Relaxed structures: LaRh6Sn4

In LaRh6Sn4, one Rh atom in 18 (12-fold site) was replaced by Ir or Pt. All runs used one cell of 33 atoms, in which the atoms and the lattice relaxed.

LaRh6Sn4 (P-6m2), relaxed in PBEsol:
{"group": "P-6m2", "cell": {"a": 7.53, "c": 4.056}, "sites": [["La", "1a", 0, 0, 0], ["Rh", "3j", 0.5336, 0.0672, 0], ["Rh", "3k", 0.2029, 0.4058, 0.5], ["Sn", "1c", "1/3", "2/3", 0], ["Sn", "3k", 0.3938, 0.1969, 0.5]]}

Ir substituting for Rh (12-fold site) in LaRh6Sn4 (P-6m2), 1 in 18, relaxed in r2SCAN:
33
Lattice="-7.5728 -0.0067 -4.0851 3.7922 6.5683 -4.0851 3.7806 -6.5616 -4.0851" pbc="T T T"
Rh -1.515 -3.502 -8.171
Rh 1.508 -3.5 -8.167
La -0.003 0.002 -8.17
Rh -3.783 0.434 -8.165
Rh 3.785 0.444 -8.174
Rh -2.267 3.059 -8.176
Rh 2.275 3.063 -8.17
Sn 0.007 4.374 -8.154
Sn -1.556 -5.265 -6.128
Sn 1.537 -5.266 -6.128
Rh -3.801 -3.894 -6.128
Rh 3.778 -3.901 -6.136
Sn -0.01 -2.588 -6.128
Ir -5.278 -1.332 -6.128
Rh -2.321 -1.329 -6.128
Rh 2.297 -1.329 -6.137
Rh 5.272 -1.329 -6.136
Sn -5.328 1.303 -6.129
Sn -2.233 1.296 -6.121
Sn 2.245 1.294 -6.127
Sn 5.334 1.293 -6.134
Rh 0.006 2.66 -6.12
Sn -3.779 3.97 -6.129
Sn 3.78 3.969 -6.127
Rh -1.482 5.237 -6.118
Rh 1.486 5.24 -6.12
Rh 1.51 -3.495 -4.083
Sn 3.788 -2.187 -4.102
La -7.548 -0.017 -4.101
La 0.021 -0.016 -4.069
Rh -3.791 0.433 -4.087
Rh 2.278 3.064 -4.085
Sn 0.003 4.377 -4.085

Ir substituting for Rh (12-fold site) in LaRh6Sn4 (P-6m2), 1 in 18, relaxed in PBEsol:
33
Lattice="-7.5261 -0.0059 -4.0613 3.7681 6.5266 -4.0613 3.758 -6.5207 -4.0613" pbc="T T T"
Rh -1.501 -3.481 -8.123
Rh 1.496 -3.48 -8.12
Sn 3.759 -2.17 -8.123
La -0.003 0.002 -8.123
Rh -3.76 0.434 -8.117
Rh 3.762 0.445 -8.126
Rh -2.256 3.04 -8.128
Rh 2.265 3.04 -8.123
Sn 0.01 4.345 -8.103
Sn -1.553 -5.236 -6.093
Sn 1.533 -5.236 -6.092
Rh -3.777 -3.864 -6.092
Rh 3.755 -3.874 -6.102
Sn -0.01 -2.564 -6.091
Ir -5.239 -1.326 -6.092
Rh -2.31 -1.324 -6.092
Rh 2.285 -1.323 -6.1
Rh 5.237 -1.321 -6.102
Sn -5.301 1.294 -6.093
Sn -2.214 1.283 -6.086
Sn 2.224 1.281 -6.09
Sn 5.308 1.281 -6.098
Rh 0.005 2.646 -6.082
Sn 3.755 3.95 -6.091
Sn -3.755 3.954 -6.094
Rh -1.47 5.203 -6.084
Rh 1.474 5.206 -6.082
Rh 1.499 -3.474 -4.059
Sn 3.768 -2.175 -4.081
La -7.503 -0.015 -4.078
Rh -3.768 0.432 -4.064
Rh 2.265 3.044 -4.061
La 0.02 -0.015 -4.045

Pt substituting for Rh (12-fold site) in LaRh6Sn4 (P-6m2), 1 in 18, relaxed in r2SCAN:
33
Lattice="-7.5978 0.0145 -4.0797 3.7871 6.5594 -4.0811 3.8115 -6.5727 -4.0797" pbc="T T T"
Rh -1.498 -3.501 -8.157
Sn -3.763 -2.197 -8.181
Sn 3.799 -2.192 -8.16
La -0.001 0.002 -8.16
Rh 3.8 0.436 -8.156
Rh 2.284 3.05 -8.164
Rh -2.279 3.077 -8.16
Sn 0.022 4.359 -8.14
Sn -1.541 -5.272 -6.123
Sn 1.544 -5.264 -6.12
Rh -3.786 -3.899 -6.121
Rh 3.801 -3.923 -6.131
Sn 0.009 -2.587 -6.116
Pt -5.304 -1.31 -6.12
Rh -2.302 -1.33 -6.119
Rh 2.319 -1.343 -6.117
Rh 5.302 -1.336 -6.132
Sn -5.349 1.342 -6.123
Sn -2.255 1.304 -6.129
Sn 2.238 1.277 -6.115
Sn 5.342 1.288 -6.112
Rh -0.003 2.651 -6.109
Sn 3.762 3.948 -6.118
Sn -3.797 3.997 -6.126
Rh -1.488 5.238 -6.124
Rh 1.488 5.244 -6.11
La 3.79 -6.55 -4.081
Rh 1.533 -3.497 -4.074
La -0.03 0.008 -4.079
Rh -3.803 0.435 -4.086
Rh 3.795 0.422 -4.081
Rh -2.288 3.066 -4.085
Rh 2.269 3.063 -4.081

Pt substituting for Rh (12-fold site) in LaRh6Sn4 (P-6m2), 1 in 18, relaxed in PBEsol:
33
Lattice="-7.5505 0.0159 -4.0562 3.762 6.5161 -4.0573 3.7891 -6.531 -4.0562" pbc="T T T"
Rh -1.484 -3.48 -8.109
Sn -3.737 -2.183 -8.134
Sn 3.775 -2.178 -8.113
La -0.001 0.002 -8.113
Rh 3.776 0.436 -8.108
Rh 2.273 3.027 -8.118
Rh -2.269 3.058 -8.113
Sn 0.022 4.329 -8.092
Sn -1.537 -5.243 -6.088
Sn 1.541 -5.233 -6.084
Rh -3.76 -3.87 -6.086
Rh 3.778 -3.896 -6.097
Sn 0.011 -2.562 -6.081
Pt -5.262 -1.305 -6.084
Rh -2.29 -1.324 -6.083
Rh 2.308 -1.336 -6.081
Rh 5.267 -1.329 -6.098
Sn -5.323 1.33 -6.087
Sn -2.237 1.291 -6.094
Sn 2.217 1.265 -6.079
Sn 5.315 1.277 -6.076
Rh -0.004 2.636 -6.072
Sn 3.738 3.93 -6.083
Sn -3.775 3.98 -6.091
Rh -1.477 5.201 -6.089
Rh 1.474 5.209 -6.073
La 3.767 -6.509 -4.058
La -0.03 0.009 -4.055
Rh -3.781 0.435 -4.063
Rh 3.768 0.422 -4.057
Rh -2.278 3.044 -4.062
Rh 2.256 3.042 -4.057
Rh 1.522 -3.474 -4.05
